Relaxed structures from a DFT study of interstitial H in a stack of amorphous Al2O3 between W(110) electrodes with 6.2 more O per nm²

They can include metastable forms and reference structures, such as a clean host or a free molecule. Learned potentials proposed many of the starting structures, and made any amorphous part.

A periodic cell (Al66HO113W80), relaxed in r2SCAN:
260
Lattice="10.3903 0 0 -0.9665 10.9352 0 0.2203 -0.4904 27.9733" pbc="T T T"
W 0.672 0.252 0.011
W 0.189 5.722 0.008
W 5.221 6.95 0.035
W 5.064 9.595 0.016
W 2.445 10.262 0
W 3.162 2.228 0.121
W 0.539 2.849 0.076
W 5.685 4.161 0.081
W 2.686 7.637 0.078
W 8.971 10.063 2.148
W 4.624 0.477 2.205
W 1.977 1.168 2.237
W 9.669 1.879 2.187
W 7.052 2.524 2.218
W 4.359 3.228 2.234
W 1.699 3.936 2.191
W 9.431 4.615 2.172
W 6.788 5.258 2.192
W 1.462 6.662 2.197
W 9.22 7.336 2.178
W 6.558 7.995 2.151
W 1.235 9.387 2.181
W 6.293 10.716 2.164
W 4.125 5.952 2.255
W 3.889 8.685 2.259
W 0.733 0.152 4.434
W 8.48 0.831 4.437
W 0.495 2.891 4.446
W 8.219 3.577 4.447
W 0.242 5.623 4.429
W 7.986 6.301 4.42
W 0 8.367 4.426
W 7.741 9.037 4.407
W 5.083 9.716 4.439
W 5.808 1.516 4.459
W 3.155 2.189 4.459
W 5.585 4.244 4.468
W 2.913 4.935 4.456
W 5.338 6.968 4.46
W 2.655 7.678 4.46
W 2.418 10.405 4.477
W 9.191 7.342 6.627
W 6.514 8.007 6.635
W 6.286 10.769 6.637
W 4.605 0.502 6.736
W 1.942 1.171 6.749
W 9.666 1.881 6.688
W 7.041 2.554 6.692
W 4.35 3.221 6.7
W 1.672 3.912 6.665
W 9.43 4.614 6.691
W 4.106 5.968 6.698
W 1.451 6.642 6.656
W 3.85 8.704 6.697
W 1.223 9.408 6.719
W 8.944 10.102 6.675
W 6.78 5.271 6.753
W 7.778 9.099 8.749
W 3.13 2.223 8.845
W 2.834 4.886 8.839
W -0.09 8.33 8.765
W 5.238 9.73 8.787
W 8.429 0.983 8.904
W 5.723 1.543 8.92
W 5.588 4.155 8.898
W 0.129 5.727 8.877
W 7.958 6.453 8.898
W 5.291 7.105 8.905
W 2.566 7.694 8.912
W 0.702 0.221 9.036
W 0.473 2.861 8.991
W 8.214 3.673 9.008
W 2.371 10.312 9.11
O 4.424 5.261 10.141
O 1.793 6.105 10.079
O 6.749 0.411 10.243
O 9.254 9.482 10.207
O 2.098 3.458 10.258
O 10.062 4.206 10.323
O 4.17 1.165 10.416
O 9.986 1.382 10.44
O 6.716 6.658 10.414
O 7.044 3.874 10.549
O 1.972 -0.159 10.555
O 2.64 8.895 10.817
Al 4.333 8.34 11.026
Al 1.045 4.308 11.666
Al 6.87 -0.044 11.932
Al 4.232 5.275 11.901
Al 1.172 9.599 11.903
Al 8.742 9.619 11.931
O 8.574 -0.024 12.186
Al 3.998 1.107 12.223
O 4.878 6.919 12.184
Al 6.784 6.897 12.226
O 8.199 8.011 12.187
O 5.292 9.271 12.204
Al 9.742 1.526 12.354
O 5.335 4.082 12.448
O 2.577 5.256 12.405
O 0.654 7.961 12.402
Al 7.165 3.949 12.451
O 0.752 2.741 12.556
O 0.224 5.55 12.635
O 7.899 5.569 12.61
O 8.272 2.549 12.745
Al 9.363 6.737 12.778
O -0.33 10.361 12.829
O 5.679 0.85 12.891
O 2.349 10.523 12.898
O 3.411 2.51 13.115
Al 1.677 6.669 13.088
Al 4.949 8.233 13.7
O 3.175 8.053 13.762
Al 1.827 2.553 13.956
Al 4.822 3.458 14.114
O 6.4 7.272 14.086
O 9.813 1.173 14.217
O 6.685 3.722 14.336
Al 2.409 9.512 14.395
Al 8.335 2.13 14.53
O 9.214 7.3 14.503
Al 5.648 0.376 14.641
Al 0.671 -0.09 14.746
O 5.358 9.606 14.814
O 2.01 1.105 14.949
O 3.95 4.762 14.861
O 1.425 6.518 14.876
O 0.8 9.249 14.984
O 4.764 1.973 15.221
O 1.402 3.723 15.26
Al 7.656 7.315 15.315
O 7.103 1.136 15.385
Al 2.427 5.183 15.518
Al 0.231 7.666 15.514
O 3.242 10.537 15.528
O 8.838 3.47 15.592
Al 7.352 4.403 15.817
Al 3.366 1.042 16.171
Al 0.002 3.561 16.418
O 7.815 5.967 16.432
O 7.366 8.689 16.407
O -0.827 10.551 16.431
Al 5.694 9.222 16.53
Al 6.126 1.92 16.71
O 6.133 3.693 16.857
O 9.792 7.787 17.115
O 2.566 5.775 17.16
O 4.531 8.116 17.168
O 0.076 5.083 17.295
Al 8.766 9.283 17.348
O 0.029 2.302 17.52
O 2.306 0.707 17.625
O 4.652 1.43 17.553
H 3.424 3.656 17.814
Al 0.463 0.721 17.948
O 7.342 1.758 17.976
Al 9.165 6.184 17.955
Al 3.719 6.803 18.021
O 5.491 10.232 17.991
Al 4.924 4.053 18.078
O 5.256 5.783 18.311
O 2.51 8.328 18.485
O 8.325 10.54 18.517
Al 1.488 5.31 18.556
Al 4.018 9.334 18.667
Al 3.527 1.085 18.823
O 8.102 4.694 18.782
Al 7.716 0.291 18.926
O 7.949 7.156 19.137
Al 7.661 3.022 19.161
Al 6.744 5.802 19.233
O 0.273 6.466 19.306
Al 1.094 8.089 19.509
O 5.842 3.458 19.559
O 2.984 6.047 19.554
O 4.186 -0.272 19.744
O -0.018 9.342 19.747
O 0.909 1.091 19.802
O 1.007 4.113 19.813
O 3.348 2.387 20.001
O 4.708 8.268 19.981
O 8.401 1.77 20.134
Al 1.598 2.582 20.385
O 7.223 -0.355 20.617
Al 3.447 7.2 20.784
Al 0.905 -0.313 20.882
Al -0.084 5.235 20.873
Al 4.809 3.06 20.989
O 6.596 6.045 21.005
Al 7.986 7.23 20.956
O 1.892 7.993 21.141
Al 5.6 9.09 21.304
Al 4.04 -0.01 21.522
Al 8.381 0.702 21.503
O 9.145 4.115 21.503
O 9.554 6.819 21.572
O 3.985 4.458 21.79
O 9.844 -0.238 21.927
O 4.888 1.527 21.934
O 7.239 8.52 21.925
O 2.292 0.152 21.984
O 1.227 5.577 22.058
O 1.687 2.752 22.169
O 6.246 3.707 22.221
O 4.101 9.622 22.203
Al 5.449 5.498 22.348
O 4.386 7.053 22.285
Al 0.795 7.33 22.407
Al 7.99 3.484 22.545
Al 2.37 4.363 22.506
O 7.676 1.709 22.756
O -0.059 8.68 23.221
Al 8.538 9.188 23.163
Al 5.965 1.992 23.299
Al 1.557 1.32 23.4
Al 3.682 8.371 23.516
O 2.191 7.257 23.786
O 5.99 5.816 24.034
O 0.052 2.144 24.234
O 2.619 4.527 24.248
O 7.613 10.417 24.21
O 5.753 0.487 24.299
O 3.123 1.635 24.283
O 8.072 3.817 24.309
O 8.18 7.791 24.366
O 5.329 8.609 24.393
O 2.589 9.654 24.409
O 0.972 -0.077 24.491
O 5.335 3.142 24.591
O -0.063 5.333 24.677
Al 0.833 9.249 24.76
Al 4.102 0.298 24.916
Al 9.746 3.624 24.928
Al 1.628 5.991 24.921
Al 6.546 7.295 24.906
Al 5.975 10.245 24.855
Al 3.595 3.232 24.974
Al 9.789 0.578 25.117
Al 6.54 4.47 25.196
Al 9.244 6.694 25.361
O 0.409 7.605 25.6
O 7.692 5.835 25.87
O 8.681 1.567 26.2
O 2.826 3.025 26.542
O 5.171 4.879 26.526
O 6.889 -0.363 26.626
O 2.183 5.738 26.61
O 8.793 10.187 26.581
O 4.271 0.492 26.665
O 10.191 3.596 26.686
O 6.362 7.906 26.65
O 1.062 9.667 26.65
W 0.24 7.857 27.737
W 8.358 2.927 27.842
W 8.638 0.349 27.886
W 3.221 4.463 27.938
W 8.229 5.77 27.902
W 8.117 8.426 27.937
W 5.949 1.005 27.963

A periodic cell (Al66O113W80), relaxed in HSE06:
259
Lattice="10.3903 0 0 -0.9665 10.9352 0 0.2203 -0.4904 27.9733" pbc="T T T"
W 0.656 0.257 0.009
W 0.179 5.721 0.008
W 5.056 9.603 0.02
W 2.428 10.263 -0.001
W 3.176 2.232 0.141
W 0.555 2.86 0.062
W 5.685 4.17 0.097
W 5.223 6.963 0.052
W 2.676 7.639 0.085
W 8.976 10.071 2.14
W 4.633 0.484 2.207
W 1.985 1.174 2.232
W 9.676 1.887 2.188
W 7.066 2.534 2.219
W 4.363 3.235 2.241
W 1.704 3.942 2.193
W 9.444 4.625 2.169
W 6.797 5.263 2.196
W 1.467 6.666 2.199
W 9.224 7.343 2.179
W 6.562 8.006 2.155
W 1.241 9.393 2.181
W 6.298 10.722 2.162
W 4.129 5.96 2.255
W 3.891 8.692 2.26
W 0.748 0.153 4.43
W 8.497 0.836 4.428
W 0.508 2.896 4.443
W 8.229 3.585 4.448
W 0.255 5.629 4.431
W 8.004 6.307 4.418
W 0.01 8.373 4.423
W 7.752 9.044 4.405
W 5.095 9.723 4.436
W 5.821 1.521 4.458
W 3.167 2.193 4.458
W 5.597 4.253 4.469
W 2.925 4.939 4.459
W 5.349 6.975 4.462
W 2.667 7.684 4.464
W 2.429 10.407 4.479
W 9.216 7.348 6.625
W 6.537 8.015 6.626
W 6.308 10.773 6.63
W 4.629 0.507 6.732
W 9.686 1.888 6.686
W 7.062 2.559 6.678
W 4.369 3.227 6.699
W 1.69 3.922 6.663
W 9.447 4.62 6.699
W 6.8 5.279 6.749
W 4.122 5.978 6.702
W 1.47 6.646 6.658
W 3.864 8.707 6.706
W 1.247 9.413 6.718
W 8.967 10.109 6.667
W 1.967 1.178 6.75
W 7.815 9.095 8.736
W 3.153 2.225 8.833
W 2.842 4.886 8.838
W -0.06 8.334 8.76
W 5.282 9.746 8.774
W 8.453 0.997 8.89
W 5.748 1.548 8.905
W 5.617 4.164 8.878
W 0.162 5.73 8.888
W 7.982 6.474 8.898
W 5.341 7.12 8.889
W 2.577 7.689 8.933
W 0.736 0.219 9.034
W 0.494 2.871 8.993
W 8.227 3.663 8.996
W 2.397 10.305 9.119
O 4.447 5.247 10.125
O 1.811 6.04 10.148
O 6.786 0.438 10.225
O 9.294 9.492 10.188
O 2.133 3.468 10.256
O 10.08 4.223 10.323
O 4.207 1.162 10.416
O 10.027 1.387 10.42
O 6.75 6.638 10.424
O 2.007 -0.167 10.568
O 7.053 3.89 10.553
O 2.691 8.901 10.825
Al 4.405 8.384 10.98
Al 1.092 4.371 11.612
Al 6.921 -0.028 11.898
Al 4.284 5.342 11.856
Al 1.242 9.584 11.906
Al 8.791 9.631 11.901
O 8.622 -0.018 12.17
Al 4.064 1.085 12.214
Al 6.864 6.899 12.209
O 4.933 6.969 12.178
O 8.273 8.019 12.195
O 5.318 9.309 12.211
Al 9.772 1.554 12.295
Al 7.231 3.975 12.398
O 0.794 2.769 12.495
O 5.378 4.206 12.53
O 0.744 7.954 12.465
O 2.713 5.268 12.588
O 7.986 5.581 12.633
O 8.32 2.557 12.7
O 0.336 5.565 12.698
Al 9.469 6.769 12.773
O -0.279 10.316 12.84
O 5.746 0.86 12.906
O 2.414 10.517 12.929
O 3.497 2.511 13.141
Al 1.78 6.696 13.175
Al 5.001 8.238 13.659
O 3.227 8.038 13.817
Al 1.844 2.538 13.866
Al 4.92 3.401 14.088
O 6.452 7.276 14.074
O 9.857 1.174 14.165
O 6.778 3.654 14.291
Al 2.48 9.52 14.436
Al 8.369 2.124 14.48
O 9.304 7.329 14.505
Al 0.694 -0.112 14.698
Al 5.74 0.352 14.659
O 5.358 9.576 14.834
O 2.025 1.103 14.87
O 1.549 6.52 15.024
O 0.876 9.245 15.023
O 4.848 1.918 15.209
O 1.452 3.68 15.204
O 4.096 4.502 15.319
Al 7.726 7.33 15.281
O 7.16 1.161 15.42
O 8.944 3.452 15.529
Al 2.417 5.096 15.57
Al 0.28 7.681 15.569
O 3.285 10.58 15.595
Al 7.497 4.409 15.721
Al 3.332 1.107 16.07
Al 0.062 3.549 16.399
O 7.918 5.959 16.352
O 7.361 8.665 16.398
O -0.78 10.539 16.409
Al 5.665 9.13 16.54
Al 6.115 2.036 16.685
O 6.266 3.775 16.753
Al 4.608 4.266 17.129
O 9.787 7.78 17.136
O 4.49 8.012 17.149
O 0.194 5.1 17.246
O 2.836 5.231 17.313
Al 8.769 9.281 17.312
O 0.138 2.279 17.471
O 4.356 2.317 17.488
O 2.416 0.71 17.562
Al 0.515 0.691 17.925
O 5.374 10.205 17.932
Al 9.101 6.108 17.956
O 7.105 1.703 18.073
Al 3.778 6.742 18.144
O 5.187 5.599 18.206
O 2.432 8.26 18.413
O 8.266 10.529 18.439
Al 1.456 5.251 18.634
Al 3.899 9.334 18.621
O 8.194 4.551 18.666
Al 3.534 1.318 18.76
Al 7.652 0.228 18.921
O 7.838 6.922 19.115
Al 7.685 2.949 19.215
Al 6.634 5.383 19.277
O 0.22 6.423 19.297
Al 1.012 8.057 19.463
O 4.188 -0.117 19.611
O 2.91 6.052 19.584
O -0.03 9.38 19.644
O 0.97 1.087 19.747
O 6.083 3.6 19.761
O 0.926 4.076 19.845
O 4.573 8.25 19.927
O 3.329 2.563 19.967
O 8.455 1.632 20.064
Al 1.585 2.578 20.422
O 6.193 10.512 20.595
Al 0.886 -0.321 20.843
Al 3.355 7.208 20.826
Al -0.179 5.213 20.886
Al 7.869 7.132 20.897
Al 4.837 3.176 20.977
O 6.48 5.99 21.009
O 1.787 7.978 21.107
Al 5.516 9.013 21.293
Al 4.022 0.06 21.445
O 9.009 4.09 21.433
Al 8.326 0.642 21.485
O 9.467 6.798 21.543
O 3.936 4.532 21.806
O 9.809 -0.287 21.871
O 2.273 0.175 21.927
O 4.841 1.595 21.883
O 7.178 8.463 21.879
O 1.144 5.553 22.061
O 4.011 9.644 22.137
O 1.663 2.754 22.187
O 4.385 7.144 22.269
O 6.167 3.739 22.356
Al 5.398 5.526 22.405
Al 0.719 7.31 22.401
Al 2.327 4.376 22.538
Al 7.92 3.485 22.566
O 7.6 1.71 22.68
Al 8.484 9.146 23.132
O -0.107 8.664 23.215
Al 5.892 2.026 23.297
Al 1.53 1.324 23.416
Al 3.636 8.42 23.518
O 2.164 7.249 23.746
O 5.915 5.834 24.087
O 0.023 2.142 24.234
O 7.589 10.42 24.177
O 5.713 0.493 24.271
O 3.09 1.637 24.296
O 8.039 3.805 24.319
O 2.571 4.529 24.273
O 8.143 7.784 24.367
O 5.297 8.64 24.38
O 2.552 9.662 24.412
O 0.95 -0.082 24.468
O 5.277 3.13 24.65
O -0.105 5.331 24.692
Al 0.796 9.242 24.761
Al 5.953 10.269 24.849
Al 4.077 0.303 24.928
Al 1.578 6.026 24.946
Al 6.511 7.308 24.928
Al 3.539 3.233 25.019
Al 9.709 3.615 24.954
Al 9.771 0.567 25.122
Al 6.5 4.461 25.239
Al 9.212 6.702 25.4
O 0.414 7.588 25.588
O 7.649 5.84 25.878
O 8.673 1.569 26.198
O 6.879 -0.351 26.625
O 2.751 3.009 26.58
O 5.101 4.875 26.576
O 2.177 5.746 26.625
O 8.775 10.189 26.58
O 4.269 0.494 26.675
O 10.19 3.594 26.698
O 6.336 7.924 26.657
O 1.034 9.659 26.655
W 8.363 2.926 27.847
W 0.244 7.863 27.755
W 8.634 0.362 27.878
W 3.223 4.476 27.942
W 8.216 5.788 27.904
W 8.111 8.431 27.93
W 5.945 1.004 27.967

A periodic cell (Al66HO113W80), relaxed in HSE06:
260
Lattice="10.3903 0 0 -0.9665 10.9352 0 0.2203 -0.4904 27.9733" pbc="T T T"
W 0.669 0.253 0.017
W 0.194 5.731 0.011
W 5.065 9.601 0.02
W 2.441 10.268 0.01
W 3.176 2.236 0.134
W 0.552 2.861 0.074
W 5.691 4.167 0.097
W 5.222 6.963 0.053
W 2.682 7.636 0.087
W 8.979 10.073 2.146
W 4.635 0.488 2.207
W 1.986 1.179 2.234
W 9.677 1.891 2.187
W 7.066 2.535 2.22
W 4.364 3.238 2.237
W 1.703 3.946 2.191
W 9.442 4.628 2.171
W 6.797 5.266 2.194
W 1.465 6.672 2.199
W 9.226 7.345 2.184
W 6.564 8.005 2.156
W 1.243 9.399 2.182
W 6.298 10.725 2.165
W 4.129 5.962 2.256
W 3.892 8.695 2.262
W 0.742 0.161 4.428
W 8.49 0.842 4.431
W 0.502 2.903 4.443
W 8.224 3.59 4.448
W 0.248 5.633 4.43
W 7.996 6.311 4.42
W 0.005 8.377 4.424
W 7.746 9.049 4.407
W 5.09 9.728 4.436
W 5.815 1.528 4.459
W 3.163 2.2 4.455
W 5.593 4.257 4.469
W 2.92 4.944 4.457
W 5.345 6.978 4.463
W 2.661 7.69 4.46
W 2.423 10.414 4.477
W 9.205 7.353 6.624
W 6.524 8.02 6.628
W 6.294 10.781 6.632
W 4.617 0.517 6.729
W 1.953 1.188 6.745
W 9.672 1.897 6.682
W 7.051 2.567 6.684
W 4.358 3.235 6.699
W 1.68 3.93 6.659
W 9.436 4.625 6.702
W 4.112 5.986 6.697
W 1.46 6.652 6.651
W 3.857 8.716 6.696
W 1.236 9.421 6.713
W 8.951 10.116 6.665
W 6.792 5.283 6.755
W 7.797 9.1 8.732
W 3.136 2.241 8.831
W 2.837 4.897 8.834
W -0.081 8.341 8.751
W 5.262 9.752 8.777
W 8.427 1.006 8.895
W 5.729 1.555 8.91
W 5.601 4.17 8.887
W 0.154 5.743 8.878
W 7.966 6.484 8.903
W 5.314 7.13 8.891
W 2.576 7.705 8.916
W 0.699 0.237 9.011
W 0.477 2.881 8.987
W 8.208 3.664 9.018
W 2.387 10.321 9.093
O 4.43 5.258 10.125
O 1.816 6.095 10.097
O 6.755 0.428 10.225
O 2.103 3.481 10.247
O 9.273 9.502 10.176
O 10.063 4.228 10.31
O 4.181 1.189 10.403
O 10.002 1.404 10.41
O 6.724 6.649 10.405
O 1.979 -0.144 10.505
O 7.039 3.895 10.557
O 2.651 8.916 10.781
Al 4.355 8.384 11.006
Al 1.064 4.335 11.651
Al 6.874 -0.006 11.92
Al 4.253 5.334 11.867
Al 1.168 9.624 11.855
Al 8.744 9.642 11.894
O 8.58 -0.003 12.154
Al 4.019 1.133 12.217
Al 6.807 6.912 12.213
O 4.9 6.969 12.156
O 8.219 8.03 12.165
O 5.281 9.322 12.205
Al 9.751 1.539 12.333
O 0.683 7.99 12.398
O 0.771 2.758 12.531
Al 7.192 3.979 12.455
O 5.346 4.192 12.528
O 2.646 5.279 12.514
O 0.278 5.589 12.627
O 7.936 5.594 12.603
O 8.288 2.562 12.732
Al 9.398 6.769 12.757
O -0.326 10.381 12.785
O 2.343 10.549 12.841
O 5.693 0.884 12.902
O 3.445 2.552 13.129
Al 1.719 6.721 13.097
O 3.189 8.065 13.729
Al 4.973 8.284 13.689
Al 1.831 2.538 13.929
Al 4.873 3.441 14.137
O 6.407 7.288 14.062
O 9.821 1.174 14.185
O 6.735 3.709 14.33
Al 2.396 9.528 14.326
Al 8.339 2.125 14.52
O 9.237 7.319 14.479
Al 0.677 -0.084 14.721
Al 5.668 0.394 14.666
O 5.383 9.62 14.839
O 2.016 1.106 14.923
O 1.465 6.559 14.91
O 0.801 9.258 14.948
O 4.763 1.987 15.234
O 1.414 3.73 15.212
O 4.06 4.684 15.231
Al 7.674 7.304 15.287
O 7.106 1.168 15.416
O 3.233 10.541 15.432
Al 2.358 5.186 15.535
Al 0.223 7.695 15.518
O 8.896 3.441 15.582
Al 7.422 4.356 15.832
Al 3.384 1.018 16.157
Al 0.038 3.553 16.431
O 7.86 5.942 16.364
O 7.375 8.663 16.389
O -0.818 10.548 16.399
Al 5.712 9.207 16.558
Al 6.126 1.929 16.795
O 6.127 3.7 16.811
Al 4.532 4.462 17.051
O 9.785 7.777 17.11
O 2.743 5.629 17.206
O 4.484 8.154 17.167
O 0.177 5.108 17.257
Al 8.775 9.28 17.31
O 4.719 1.158 17.499
O 0.075 2.296 17.522
H 3.519 3.297 17.482
O 2.321 0.707 17.603
Al 0.493 0.709 17.945
O 7.336 1.74 18.042
Al 9.111 6.125 17.954
O 5.569 10.163 18.049
Al 3.748 6.861 18.12
O 5.198 5.725 18.151
O 2.496 8.312 18.499
O 8.369 10.521 18.494
O 8.196 4.584 18.643
Al 1.505 5.305 18.599
Al 4.011 9.367 18.673
Al 3.566 1.097 18.782
Al 7.764 0.262 18.955
O 7.866 6.945 19.116
Al 7.767 2.976 19.227
Al 6.617 5.403 19.243
O 0.269 6.442 19.312
Al 1.08 8.066 19.529
O 2.967 6.058 19.583
O 6.123 3.596 19.745
O 4.174 -0.262 19.75
O 0.976 1.075 19.794
O 1.02 4.097 19.829
O -0.008 9.33 19.763
O 3.409 2.438 19.922
O 4.66 8.248 19.98
O 8.517 1.67 20.126
Al 1.66 2.57 20.368
O 6.26 10.56 20.645
Al 3.422 7.198 20.829
Al 0.917 -0.32 20.884
Al 4.863 3.115 20.919
Al -0.119 5.213 20.867
Al 7.901 7.12 20.892
O 6.498 5.987 21
O 1.857 7.958 21.168
Al 5.588 9.064 21.295
O 9.052 4.098 21.416
Al 4.053 0.016 21.519
Al 8.386 0.672 21.53
O 9.497 6.781 21.557
O 3.976 4.465 21.773
O 9.849 -0.276 21.932
O 4.886 1.568 21.902
O 7.218 8.457 21.889
O 2.301 0.15 21.995
O 1.174 5.537 22.088
O 1.708 2.73 22.155
O 4.088 9.618 22.198
O 4.356 7.057 22.326
O 6.213 3.726 22.361
Al 5.421 5.489 22.388
Al 0.74 7.295 22.408
Al 2.367 4.346 22.496
Al 7.963 3.495 22.553
O 7.657 1.721 22.735
Al 8.508 9.14 23.128
O -0.092 8.647 23.229
Al 5.936 2.029 23.294
Al 1.565 1.305 23.399
Al 3.661 8.38 23.524
O 2.151 7.257 23.811
O 5.95 5.819 24.085
O 0.058 2.136 24.24
O 2.613 4.508 24.246
O 7.61 10.401 24.2
O 5.742 0.497 24.289
O 3.117 1.626 24.3
O 8.08 3.822 24.318
O 8.147 7.768 24.366
O 5.312 8.623 24.411
O 2.58 9.651 24.423
O 0.978 -0.088 24.495
O 5.315 3.125 24.66
O -0.068 5.324 24.704
Al 0.821 9.23 24.747
Al 5.968 10.26 24.848
Al 4.103 0.294 24.926
Al 1.631 5.957 24.916
Al 6.515 7.305 24.918
Al 3.575 3.216 25
Al 9.739 3.605 24.95
Al 9.793 0.56 25.113
Al 6.528 4.458 25.217
Al 9.222 6.685 25.356
O 0.353 7.627 25.626
O 7.689 5.822 25.895
O 8.695 1.561 26.205
O 6.891 -0.357 26.631
O 2.787 3.02 26.567
O 5.128 4.88 26.58
O 2.181 5.745 26.619
O 8.791 10.182 26.6
O 4.278 0.493 26.682
O 10.186 3.599 26.709
O 6.355 7.904 26.671
O 1.061 9.647 26.675
W 0.236 7.869 27.721
W 8.364 2.918 27.849
W 8.636 0.355 27.881
W 3.23 4.473 27.938
W 8.237 5.787 27.901
W 8.111 8.424 27.95
W 5.95 1.002 27.966
